Relaxed point defects in Ga27As26N (P1)

Each is one defect in a periodic cell, named by the atoms that it adds and removes. Nearby atoms may have rearranged, and its site needn't be the most stable one. Unless it was free, the lattice is the bulk crystal's, which may come from another functional.

Ta in place of one Ga atom (As52Ga53N2Ta, charge +2), loosely relaxed in r2SCAN:
108
Lattice="-13.7637 0.0011 0.0001 -5.7343 13.1321 0.0014 -1.1463 -5.314 -13.2642" pbc="T T T"
As -13.782 5.416 -12.869
As -6.887 5.419 -12.879
Ga -18.339 4.666 -12.768
Ga -11.472 4.672 -12.782
As -11.47 2.259 -12.393
As -4.589 2.252 -12.395
Ga -16.048 1.428 -12.261
Ga -9.2 1.395 -12.299
As -9.171 -0.97 -11.777
As -16.055 -0.95 -11.767
Ga -13.739 -1.757 -11.745
Ga -6.845 -1.762 -11.747
As -13.774 -4.178 -11.425
As -6.896 -4.179 -11.427
Ga -17.201 8.204 -11.318
Ga -10.314 8.227 -11.315
As -17.191 5.779 -10.921
As -10.32 5.789 -10.933
Ga -14.932 4.901 -10.766
Ga -8.045 4.979 -10.777
As -14.95 2.469 -10.352
As -8.064 2.487 -10.355
Ga -12.657 1.689 -10.349
Ga -5.693 1.7 -10.297
As -12.65 -0.672 -9.831
As -5.735 -0.678 -9.848
Ga -10.249 -1.356 -9.567
Ga -3.305 -1.308 -9.52
As -16.051 9.314 -9.435
As -9.16 9.341 -9.446
Ga -13.776 8.437 -9.336
Ga -6.896 8.447 -9.33
As -13.761 6.014 -8.953
As -6.845 6.016 -8.95
Ga -18.297 5.205 -8.834
Ga -11.439 5.28 -8.845
As -11.409 2.779 -8.456
As -4.524 2.768 -8.457
Ta -9.189 1.639 -8.276
Ga -16.065 1.655 -8.279
N -2.322 -0.376 -7.983
N -9.219 -0.337 -7.988
Ga -7.172 -1.079 -7.877
Ga -14.146 -1.05 -7.877
As -19.578 9.633 -7.511
As -12.698 9.617 -7.509
Ga -17.264 8.795 -7.393
Ga -10.358 8.823 -7.401
As -17.227 6.373 -6.997
As -10.357 6.392 -6.988
Ga -14.948 5.502 -6.893
Ga -8.069 5.577 -6.904
As -14.955 3.057 -6.544
As -8.076 3.079 -6.537
Ga -5.703 2.315 -6.383
Ga -12.655 2.312 -6.321
Ga -10.255 -0.828 -6.188
Ga -3.317 -0.802 -6.243
As -12.654 -0.1 -6.127
As -5.743 -0.091 -6.12
As -16.058 9.911 -5.606
As -9.174 9.936 -5.602
Ga -13.799 9.024 -5.422
Ga -6.922 9.037 -5.433
As -13.798 6.611 -5.045
As -6.91 6.62 -5.035
Ga -4.603 5.848 -4.912
Ga -11.493 5.858 -4.899
As -11.475 3.449 -4.522
As -4.59 3.44 -4.533
Ga -16.042 2.63 -4.394
Ga -9.195 2.616 -4.343
As -9.178 0.198 -4.189
As -2.299 0.209 -4.202
Ga -13.75 -0.579 -3.979
Ga -6.854 -0.583 -3.987
As -12.64 10.146 -3.588
As -5.758 10.146 -3.588
Ga -17.211 9.404 -3.48
Ga -10.326 9.412 -3.488
As -17.208 6.981 -3.095
As -10.328 6.99 -3.091
Ga -14.928 6.146 -2.936
Ga -8.055 6.149 -2.936
As -14.925 3.747 -2.522
As -8.023 3.747 -2.524
Ga -12.628 2.94 -2.425
Ga -5.724 2.936 -2.434
Ga -3.438 -0.276 -2.059
As -12.625 0.519 -2.114
As -5.742 0.518 -2.116
Ga -10.325 -0.281 -2.041
As -16.055 10.458 -1.613
As -9.177 10.464 -1.616
Ga -13.761 9.653 -1.478
Ga -6.885 9.659 -1.48
As -13.773 7.248 -1.094
As -6.883 7.25 -1.094
Ga -11.471 6.472 -0.991
Ga -4.579 6.468 -0.99
As -11.47 4.062 -0.586
As -4.582 4.059 -0.587
Ga -9.18 3.242 -0.415
Ga -2.286 3.251 -0.397
As -9.172 0.823 -0.169
As -2.296 0.827 -0.175
Ga -13.769 0.023 -0.006
Ga -6.881 0.01 -0.008

Ta in place of one Ga atom (As52Ga53N2Ta, atomic moments summing to 1.3 μB), loosely relaxed in r2SCAN:
108
Lattice="-13.7637 0.0011 0.0001 -5.7343 13.1321 0.0014 -1.1463 -5.314 -13.2642" pbc="T T T"
As -13.78 5.418 -12.869
As -6.892 5.421 -12.877
Ga -18.347 4.655 -12.773
Ga -11.467 4.662 -12.773
As -4.574 2.244 -12.403
As -11.47 2.25 -12.398
Ga -16.044 1.435 -12.268
Ga -9.169 1.447 -12.283
As -16.054 -0.946 -11.764
As -9.177 -0.943 -11.765
Ga -13.734 -1.747 -11.736
Ga -6.853 -1.748 -11.732
As -13.773 -4.174 -11.425
As -6.893 -4.173 -11.423
Ga -17.202 8.191 -11.318
Ga -10.313 8.213 -11.309
As -17.201 5.769 -10.923
As -10.317 5.783 -10.926
Ga -14.938 4.896 -10.763
Ga -8.048 4.915 -10.775
As -14.957 2.466 -10.356
As -8.055 2.475 -10.382
Ga -12.639 1.743 -10.313
Ga -5.736 1.741 -10.315
As -5.735 -0.654 -9.843
As -12.647 -0.65 -9.837
Ga -10.246 -1.364 -9.546
Ga -3.315 -1.295 -9.514
As -16.053 9.305 -9.443
As -9.156 9.344 -9.444
Ga -13.776 8.432 -9.329
Ga -6.893 8.438 -9.326
As -13.761 6.013 -8.956
As -6.864 6.012 -8.956
Ga -18.321 5.19 -8.836
Ga -11.451 5.215 -8.842
As -11.435 2.776 -8.457
As -4.538 2.756 -8.451
Ta -9.182 1.548 -8.259
Ga -16.082 1.673 -8.279
N -9.216 -0.459 -7.966
N -2.324 -0.364 -7.981
Ga -7.186 -1.092 -7.873
Ga -14.138 -1.025 -7.88
As -19.578 9.647 -7.515
As -12.678 9.606 -7.506
Ga -17.265 8.797 -7.395
Ga -10.35 8.795 -7.398
As -17.239 6.371 -7.007
As -10.346 6.374 -7.006
Ga -14.959 5.497 -6.899
Ga -8.063 5.514 -6.894
As -14.969 3.057 -6.529
As -8.064 3.072 -6.505
Ga -12.647 2.357 -6.378
Ga -5.747 2.35 -6.369
Ga -10.248 -0.841 -6.202
Ga -3.326 -0.788 -6.245
As -12.648 -0.073 -6.129
As -5.743 -0.078 -6.124
As -16.061 9.905 -5.598
As -9.169 9.941 -5.609
Ga -13.797 9.022 -5.426
Ga -6.915 9.036 -5.435
As -13.795 6.606 -5.051
As -6.908 6.619 -5.047
Ga -11.483 5.847 -4.915
Ga -4.603 5.845 -4.912
As -11.48 3.441 -4.525
As -4.582 3.439 -4.518
Ga -16.046 2.639 -4.382
Ga -9.172 2.66 -4.373
As -9.18 0.221 -4.202
As -2.296 0.212 -4.198
Ga -13.741 -0.565 -3.992
Ga -6.86 -0.571 -3.996
As -12.637 10.153 -3.59
As -5.753 10.156 -3.592
Ga -17.208 9.401 -3.479
Ga -10.322 9.41 -3.494
As -17.206 6.98 -3.096
As -10.325 6.986 -3.1
Ga -14.924 6.146 -2.941
Ga -8.045 6.148 -2.944
As -14.916 3.747 -2.511
As -8.032 3.75 -2.504
Ga -12.614 2.948 -2.428
Ga -5.733 2.943 -2.429
Ga -10.317 -0.27 -2.059
Ga -3.437 -0.275 -2.056
As -12.623 0.524 -2.114
As -5.744 0.518 -2.114
As -16.058 10.468 -1.613
As -9.177 10.464 -1.616
Ga -13.763 9.659 -1.479
Ga -6.88 9.661 -1.484
As -13.768 7.251 -1.104
As -6.881 7.251 -1.113
Ga -11.463 6.478 -0.991
Ga -4.579 6.471 -0.991
As -11.466 4.066 -0.581
As -4.587 4.06 -0.581
Ga -9.17 3.256 -0.388
Ga -2.289 3.257 -0.392
As -9.178 0.828 -0.17
As -2.294 0.83 -0.171
Ga -13.764 0.019 -0.006
Ga -6.885 0.015 -0.003

Ta in place of one Ga atom (As52Ga53N2Ta, charge -2, atomic moments summing to 1.2 μB), loosely relaxed in r2SCAN:
108
Lattice="-13.7637 0.0011 0.0001 -5.7343 13.1321 0.0014 -1.1463 -5.314 -13.2642" pbc="T T T"
Ga -8.022 -5.291 -13.242
As -13.763 5.419 -12.859
As -6.895 5.42 -12.871
Ga -18.345 4.658 -12.788
Ga -11.445 4.655 -12.748
As -11.437 2.24 -12.374
As -4.557 2.255 -12.42
Ga -16.026 1.447 -12.284
Ga -9.128 1.432 -12.209
Ga -13.773 -1.752 -11.824
As -16.049 -0.946 -11.83
Ga -6.833 -1.74 -11.685
As -9.188 -0.969 -11.726
As -13.774 -4.176 -11.427
As -6.872 -4.171 -11.4
Ga -17.205 8.163 -11.309
Ga -10.29 8.201 -11.29
As -17.206 5.748 -10.925
As -10.287 5.766 -10.902
Ga -8.025 4.824 -10.759
Ga -14.93 4.91 -10.75
As -14.936 2.472 -10.362
Ga -5.734 1.734 -10.345
Ga -12.604 1.773 -10.265
As -8.064 2.423 -10.277
As -12.795 -0.64 -9.918
As -5.564 -0.65 -9.898
Ga -10.503 -1.424 -9.618
Ga -3.24 -1.297 -9.551
As -16.069 9.273 -9.453
As -9.131 9.341 -9.43
Ga -6.883 8.404 -9.32
Ga -13.742 8.509 -9.27
As -6.859 5.981 -8.953
As -13.747 6.06 -8.954
Ga -18.318 5.165 -8.828
Ga -11.454 5.179 -8.825
As -4.547 2.738 -8.45
As -11.313 2.767 -8.454
Ga -16.081 1.685 -8.286
Ta -9.172 1.117 -8.194
N -10.057 -0.536 -7.96
N -2.304 -0.357 -7.983
Ga -14.145 -1.032 -7.88
Ga -7.076 -0.606 -7.949
As -19.573 9.633 -7.513
As -12.653 9.845 -7.548
Ga -17.259 8.783 -7.389
Ga -10.406 8.831 -7.402
As -17.231 6.36 -7.007
As -10.321 6.386 -7.024
Ga -8.046 5.443 -6.882
Ga -14.944 5.505 -6.908
As -8.077 3.009 -6.597
As -14.949 3.064 -6.536
Ga -12.614 2.366 -6.435
Ga -5.747 2.358 -6.34
Ga -3.253 -0.773 -6.21
Ga -10.508 -0.88 -6.109
As -5.577 -0.05 -6.068
As -12.802 -0.046 -6.052
As -16.073 9.87 -5.566
As -9.151 9.944 -5.617
Ga -13.75 9.086 -5.51
Ga -6.907 9.026 -5.427
As -13.773 6.651 -5.079
As -6.895 6.615 -5.049
Ga -11.469 5.853 -4.94
Ga -4.59 5.851 -4.904
As -11.458 3.439 -4.56
Ga -9.14 2.638 -4.453
As -4.561 3.455 -4.512
Ga -16.028 2.651 -4.387
As -9.192 0.197 -4.238
As -2.295 0.227 -4.136
Ga -6.844 -0.566 -4.037
Ga -13.785 -0.551 -3.906
As -12.626 10.16 -3.605
As -5.75 10.152 -3.575
Ga -17.203 9.383 -3.459
Ga -10.309 9.419 -3.502
As -17.196 6.972 -3.074
As -10.311 6.99 -3.108
Ga -14.894 6.167 -2.963
Ga -8.029 6.14 -2.946
Ga -12.585 2.953 -2.457
As -8.039 3.73 -2.542
As -14.891 3.761 -2.525
Ga -5.735 2.948 -2.439
Ga -10.265 -0.257 -2.07
As -12.581 0.534 -2.091
As -5.778 0.522 -2.11
Ga -3.473 -0.265 -2.035
As -16.043 10.478 -1.613
As -9.177 10.465 -1.606
Ga -6.878 9.649 -1.474
Ga -13.745 9.671 -1.486
As -6.897 7.237 -1.088
As -13.735 7.261 -1.115
Ga -11.425 6.489 -0.985
Ga -4.587 6.464 -0.981
As -11.42 4.064 -0.613
As -4.611 4.053 -0.575
Ga -9.118 3.259 -0.394
Ga -2.31 3.264 -0.424
As -9.171 0.826 -0.152
As -2.296 0.834 -0.167
Ga -13.757 0.016 -0.005

Ta in place of one Ga atom (As52Ga53N2Ta, charge -4, atomic moments summing to 1.3 μB), loosely relaxed in r2SCAN:
108
Lattice="-13.7637 0.0011 0.0001 -5.7343 13.1321 0.0014 -1.1463 -5.314 -13.2642" pbc="T T T"
Ga -1.172 -5.28 -13.262
Ga -7.982 -5.28 -13.23
As -13.764 5.426 -12.875
As -6.894 5.429 -12.876
Ga -18.35 4.629 -12.769
Ga -11.462 4.643 -12.772
As -11.471 2.233 -12.385
As -4.59 2.214 -12.379
Ga -16.051 1.407 -12.251
Ga -9.158 1.444 -12.268
As -16.067 -0.98 -11.796
As -9.157 -0.936 -11.807
Ga -6.845 -1.751 -11.731
Ga -13.73 -1.748 -11.733
As -13.771 -4.176 -11.404
As -6.86 -4.178 -11.373
Ga -10.295 8.191 -11.252
Ga -17.189 8.21 -11.216
As -17.203 5.762 -10.916
As -10.312 5.752 -10.919
Ga -14.932 4.892 -10.778
Ga -8.037 4.901 -10.774
As -14.951 2.478 -10.36
As -8.046 2.486 -10.376
Ga -12.643 1.705 -10.295
Ga -5.745 1.7 -10.286
As -12.601 -0.681 -9.841
As -5.72 -0.686 -9.842
Ga -10.191 -1.277 -9.572
Ga -3.307 -1.284 -9.525
As -3.43 -3.775 -9.422
As -16.049 9.368 -9.381
Ga -13.794 8.446 -9.295
Ga -6.899 8.467 -9.299
As -13.766 6.017 -8.955
As -6.88 6.04 -8.956
Ga -11.457 5.192 -8.837
Ga -4.579 5.194 -8.836
As -11.429 2.768 -8.462
As -4.546 2.777 -8.453
Ga -16.093 1.656 -8.29
Ga -9.199 1.67 -8.33
N -9.189 -0.348 -8.078
N -2.322 -0.363 -8.002
Ga -14.143 -1.02 -7.891
Ga -7.269 -1.03 -7.917
As -19.534 9.644 -7.5
As -12.67 9.635 -7.502
Ga -10.358 8.805 -7.372
Ga -17.236 8.799 -7.337
As -17.215 6.357 -7.007
As -10.343 6.37 -7.011
Ga -14.943 5.476 -6.889
Ga -8.065 5.492 -6.902
As -14.949 3.054 -6.552
As -8.071 3.063 -6.575
Ga -12.644 2.29 -6.391
Ga -5.77 2.291 -6.396
Ga -10.178 -0.752 -6.334
Ga -3.354 -0.762 -6.288
As -12.622 -0.118 -6.123
As -5.78 -0.122 -6.131
As -16.059 9.967 -5.569
As -9.176 9.951 -5.58
Ga -13.813 9.051 -5.434
Ga -6.917 9.052 -5.44
As -6.904 6.627 -5.058
As -13.791 6.629 -5.048
Ga -11.489 5.839 -4.919
Ga -4.606 5.817 -4.926
As -11.485 3.432 -4.552
As -4.604 3.409 -4.55
Ga -9.173 2.634 -4.444
Ga -2.297 2.604 -4.428
As -9.22 0.209 -4.22
As -2.36 0.189 -4.177
Ga -6.895 -0.56 -4.003
Ga -13.78 -0.537 -4.012
As -12.635 10.151 -3.583
As -5.745 10.167 -3.597
Ga -17.198 9.379 -3.487
Ga -10.323 9.398 -3.492
As -17.221 6.943 -3.093
As -10.325 6.967 -3.091
Ga -8.037 6.133 -2.954
Ga -14.93 6.132 -2.948
As -14.938 3.732 -2.562
As -8.039 3.729 -2.562
Ga -12.637 2.936 -2.45
Ga -5.74 2.926 -2.446
As -12.648 0.513 -2.111
As -5.753 0.509 -2.104
Ga -3.448 -0.259 -2.036
Ta -10.243 -0.192 -1.972
As -16.061 10.447 -1.606
As -9.178 10.467 -1.61
Ga -13.762 9.634 -1.477
Ga -6.876 9.665 -1.498
As -13.767 7.225 -1.091
As -6.884 7.251 -1.11
Ga -11.46 6.443 -0.987
Ga -4.584 6.445 -0.987
As -11.466 4.036 -0.592
As -4.593 4.039 -0.59
Ga -9.144 3.29 -0.413
Ga -2.288 3.257 -0.426
As -2.328 0.835 -0.129
As -9.104 0.899 -0.001

Ta in place of one Ga atom (As52Ga53N2Ta, charge -1, atomic moments summing to 0.6 μB), loosely relaxed in r2SCAN:
108
Lattice="-13.7637 0.0011 0.0001 -5.7343 13.1321 0.0014 -1.1463 -5.314 -13.2642" pbc="T T T"
Ga -14.91 -5.304 -13.26
Ga -8.023 -5.294 -13.249
As -13.771 5.419 -12.861
As -6.9 5.407 -12.862
Ga -18.344 4.662 -12.782
Ga -11.454 4.659 -12.76
As -11.453 2.244 -12.377
As -4.547 2.259 -12.42
Ga -16.015 1.444 -12.278
Ga -9.166 1.401 -12.271
Ga -13.766 -1.76 -11.809
As -16.039 -0.948 -11.823
Ga -6.828 -1.749 -11.692
As -9.189 -0.974 -11.71
As -13.778 -4.184 -11.417
As -6.877 -4.174 -11.405
Ga -17.208 8.169 -11.312
Ga -10.292 8.208 -11.298
As -17.206 5.754 -10.92
As -10.307 5.772 -10.909
Ga -8.059 4.836 -10.759
Ga -14.932 4.913 -10.75
Ga -5.706 1.707 -10.351
As -8.057 2.393 -10.354
As -14.93 2.477 -10.356
Ga -12.597 1.78 -10.256
As -5.551 -0.668 -9.905
As -12.785 -0.635 -9.903
Ga -10.498 -1.413 -9.585
Ga -3.224 -1.309 -9.551
As -16.066 9.284 -9.447
As -9.135 9.336 -9.431
Ga -6.895 8.393 -9.315
Ga -13.74 8.518 -9.272
As -6.87 5.96 -8.951
As -13.76 6.072 -8.955
Ga -18.32 5.157 -8.829
Ga -11.471 5.2 -8.829
As -4.543 2.729 -8.452
As -11.285 2.792 -8.455
Ga -16.07 1.679 -8.283
Ta -9.074 1.229 -8.208
Ga -7.04 -0.602 -7.955
N -9.989 -0.401 -7.975
N -2.297 -0.363 -7.983
Ga -14.143 -1.042 -7.878
As -12.658 9.857 -7.551
As -19.577 9.623 -7.512
Ga -17.268 8.773 -7.395
Ga -10.409 8.846 -7.403
As -17.235 6.353 -7.009
As -10.347 6.398 -7.022
Ga -14.945 5.507 -6.907
Ga -8.085 5.458 -6.889
As -8.075 3.007 -6.512
As -14.939 3.065 -6.538
Ga -12.603 2.368 -6.439
Ga -5.723 2.337 -6.334
Ga -3.238 -0.781 -6.208
Ga -10.508 -0.886 -6.137
As -5.566 -0.063 -6.062
As -12.795 -0.045 -6.061
As -16.072 9.87 -5.585
As -9.153 9.942 -5.615
Ga -13.747 9.088 -5.512
Ga -6.917 9.014 -5.429
As -6.904 6.597 -5.055
As -13.78 6.655 -5.078
Ga -11.478 5.859 -4.93
Ga -4.593 5.85 -4.907
As -11.472 3.444 -4.549
As -4.555 3.456 -4.514
Ga -16.018 2.65 -4.389
Ga -9.174 2.628 -4.378
As -9.196 0.189 -4.25
As -2.288 0.228 -4.141
Ga -6.842 -0.574 -4.034
Ga -13.781 -0.562 -3.911
As -5.757 10.142 -3.58
As -12.631 10.155 -3.603
Ga -17.208 9.388 -3.469
Ga -10.313 9.419 -3.501
As -17.2 6.975 -3.082
As -10.317 6.99 -3.102
Ga -8.04 6.135 -2.951
Ga -14.899 6.167 -2.962
As -8.032 3.731 -2.513
As -14.896 3.762 -2.523
Ga -12.596 2.947 -2.445
Ga -5.726 2.944 -2.44
Ga -10.282 -0.272 -2.076
As -12.591 0.524 -2.088
As -5.775 0.521 -2.113
Ga -3.469 -0.265 -2.04
As -16.049 10.47 -1.616
As -9.179 10.467 -1.61
Ga -13.75 9.668 -1.485
Ga -6.883 9.651 -1.474
As -6.889 7.236 -1.105
As -13.741 7.26 -1.115
Ga -11.438 6.483 -0.986
Ga -4.577 6.465 -0.981
As -11.429 4.059 -0.605
As -4.605 4.054 -0.577
Ga -9.138 3.243 -0.375
Ga -2.304 3.264 -0.419
As -9.174 0.813 -0.161
As -2.296 0.835 -0.17

Ta in place of one Ga atom (As52Ga53N2Ta, charge +1, atomic moments summing to 0.7 μB), loosely relaxed in r2SCAN:
108
Lattice="-13.7637 0.0011 0.0001 -5.7343 13.1321 0.0014 -1.1463 -5.314 -13.2642" pbc="T T T"
As -13.781 5.416 -12.868
As -6.888 5.42 -12.876
Ga -18.342 4.658 -12.772
Ga -11.469 4.666 -12.777
As -4.575 2.246 -12.398
As -11.47 2.255 -12.396
Ga -16.041 1.431 -12.263
Ga -9.187 1.422 -12.283
As -9.174 -0.956 -11.776
As -16.056 -0.949 -11.767
Ga -13.737 -1.751 -11.742
Ga -6.85 -1.754 -11.738
As -13.774 -4.175 -11.425
As -6.897 -4.177 -11.427
Ga -17.203 8.195 -11.319
Ga -10.318 8.219 -11.312
As -17.197 5.772 -10.922
As -10.323 5.786 -10.928
Ga -14.935 4.893 -10.763
Ga -8.054 4.943 -10.779
As -14.945 2.463 -10.351
As -8.056 2.484 -10.365
Ga -12.632 1.727 -10.321
Ga -5.72 1.732 -10.31
As -12.653 -0.656 -9.839
As -5.737 -0.659 -9.848
Ga -10.257 -1.363 -9.568
Ga -3.313 -1.301 -9.519
As -16.05 9.304 -9.442
As -9.16 9.343 -9.449
Ga -13.774 8.421 -9.335
Ga -6.896 8.444 -9.329
As -13.754 5.998 -8.952
As -6.858 6.015 -8.958
Ga -18.312 5.199 -8.834
Ga -11.437 5.222 -8.843
As -4.524 2.762 -8.458
As -11.4 2.747 -8.446
Ga -16.069 1.664 -8.277
Ta -9.122 1.578 -8.224
N -9.227 -0.41 -7.982
N -2.324 -0.37 -7.982
Ga -7.184 -1.096 -7.884
Ga -14.142 -1.036 -7.881
As -19.578 9.642 -7.514
As -12.694 9.607 -7.511
Ga -17.266 8.796 -7.399
Ga -10.358 8.81 -7.405
As -17.233 6.372 -7.003
As -10.361 6.385 -7.002
Ga -14.955 5.494 -6.896
Ga -8.068 5.58 -6.896
As -14.961 3.054 -6.532
As -8.059 3.126 -6.504
Ga -12.644 2.343 -6.367
Ga -5.719 2.334 -6.383
Ga -10.271 -0.837 -6.192
Ga -3.326 -0.796 -6.245
As -12.661 -0.079 -6.126
As -5.751 -0.084 -6.127
As -16.064 9.905 -5.603
As -9.175 9.938 -5.608
Ga -13.801 9.021 -5.424
Ga -6.916 9.048 -5.431
As -13.796 6.606 -5.049
As -6.906 6.637 -5.035
Ga -11.487 5.849 -4.907
Ga -4.604 5.848 -4.913
As -11.479 3.441 -4.524
As -4.588 3.439 -4.528
Ga -16.046 2.634 -4.389
Ga -9.189 2.633 -4.352
As -9.184 0.206 -4.198
As -2.303 0.21 -4.199
Ga -13.749 -0.567 -3.984
Ga -6.859 -0.577 -3.993
As -12.64 10.149 -3.591
As -5.756 10.157 -3.586
Ga -17.212 9.403 -3.479
Ga -10.324 9.411 -3.493
As -17.206 6.98 -3.096
As -10.327 6.989 -3.097
Ga -14.924 6.147 -2.938
Ga -8.049 6.153 -2.938
As -14.922 3.747 -2.518
As -8.027 3.751 -2.517
Ga -12.621 2.946 -2.426
Ga -5.729 2.939 -2.433
Ga -3.439 -0.277 -2.056
As -12.626 0.524 -2.112
As -5.744 0.518 -2.117
Ga -10.325 -0.277 -2.048
As -16.056 10.462 -1.614
As -9.177 10.462 -1.616
Ga -13.762 9.657 -1.479
Ga -6.882 9.659 -1.479
As -13.769 7.251 -1.098
As -6.882 7.25 -1.096
Ga -11.465 6.477 -0.991
Ga -4.577 6.47 -0.989
As -11.468 4.065 -0.584
As -4.586 4.059 -0.584
Ga -9.176 3.25 -0.405
Ga -2.289 3.253 -0.396
As -9.176 0.826 -0.17
As -2.297 0.827 -0.172
Ga -13.767 0.021 -0.005
Ga -6.884 0.011 -0.008

Ta in place of one Ga atom (As52Ga53N2Ta, charge +2), loosely relaxed in HSE06:
108
Lattice="-13.7637 0.0011 0.0001 -5.7343 13.1321 0.0014 -1.1463 -5.314 -13.2642" pbc="T T T"
As -13.782 5.416 -12.871
As -6.888 5.419 -12.879
Ga -18.341 4.665 -12.765
Ga -11.472 4.674 -12.786
As -11.464 2.262 -12.396
As -4.584 2.251 -12.39
Ga -16.044 1.426 -12.259
Ga -9.199 1.394 -12.295
As -16.06 -0.953 -11.765
As -9.171 -0.971 -11.775
Ga -13.744 -1.76 -11.749
Ga -6.843 -1.764 -11.749
As -13.774 -4.179 -11.422
As -6.893 -4.18 -11.43
Ga -17.2 8.203 -11.319
Ga -10.31 8.227 -11.317
As -17.19 5.776 -10.92
As -10.323 5.788 -10.935
Ga -14.93 4.897 -10.77
Ga -8.049 4.98 -10.778
Ga -12.648 1.69 -10.352
Ga -5.696 1.701 -10.293
As -14.944 2.466 -10.347
As -8.073 2.49 -10.339
As -12.653 -0.672 -9.833
As -5.733 -0.678 -9.849
Ga -10.254 -1.354 -9.569
Ga -3.303 -1.309 -9.515
As -16.046 9.315 -9.436
As -9.158 9.341 -9.445
Ga -13.772 8.434 -9.337
Ga -6.894 8.444 -9.326
As -13.764 6.013 -8.955
As -6.846 6.013 -8.952
Ga -18.298 5.204 -8.834
Ga -11.441 5.282 -8.846
As -11.395 2.78 -8.456
As -4.523 2.766 -8.453
Ta -9.191 1.635 -8.274
Ga -16.062 1.652 -8.278
N -2.322 -0.375 -7.983
N -9.219 -0.329 -7.989
Ga -7.167 -1.078 -7.879
Ga -14.15 -1.05 -7.88
As -19.577 9.636 -7.51
As -12.697 9.618 -7.511
Ga -17.263 8.799 -7.396
Ga -10.358 8.821 -7.401
As -17.227 6.374 -7
As -10.357 6.388 -6.989
Ga -14.951 5.501 -6.895
Ga -8.068 5.578 -6.907
As -14.952 3.055 -6.543
As -8.087 3.076 -6.549
Ga -5.708 2.308 -6.382
Ga -12.65 2.309 -6.32
Ga -10.259 -0.824 -6.183
Ga -3.313 -0.801 -6.245
As -12.658 -0.103 -6.129
As -5.741 -0.097 -6.119
As -16.058 9.914 -5.606
As -9.175 9.939 -5.604
Ga -13.797 9.027 -5.424
Ga -6.922 9.035 -5.434
As -13.8 6.612 -5.047
As -6.907 6.618 -5.032
Ga -4.599 5.849 -4.911
Ga -11.494 5.863 -4.896
As -4.592 3.44 -4.536
As -11.474 3.453 -4.525
Ga -16.043 2.631 -4.394
Ga -9.198 2.615 -4.345
As -9.177 0.197 -4.19
As -2.298 0.209 -4.203
Ga -13.751 -0.579 -3.977
Ga -6.853 -0.583 -3.984
As -12.641 10.146 -3.587
As -5.762 10.145 -3.588
Ga -17.214 9.407 -3.479
Ga -10.326 9.415 -3.488
As -17.21 6.985 -3.091
As -10.328 6.993 -3.086
Ga -14.929 6.147 -2.937
Ga -8.054 6.148 -2.933
As -14.926 3.747 -2.523
As -8.024 3.744 -2.525
Ga -12.627 2.942 -2.425
Ga -5.725 2.934 -2.433
Ga -3.437 -0.272 -2.061
As -12.625 0.521 -2.114
As -5.742 0.517 -2.115
Ga -10.326 -0.28 -2.044
As -16.061 10.459 -1.611
As -9.176 10.467 -1.618
Ga -13.766 9.657 -1.478
Ga -6.888 9.658 -1.479
As -6.882 7.25 -1.091
As -13.777 7.253 -1.097
Ga -11.475 6.473 -0.988
Ga -4.576 6.469 -0.985
As -11.468 4.061 -0.587
As -4.582 4.059 -0.59
Ga -9.18 3.24 -0.413
Ga -2.288 3.25 -0.398
As -9.174 0.821 -0.17
As -2.294 0.826 -0.175
Ga -13.765 0.022 -0.006
Ga -6.881 0.01 -0.009
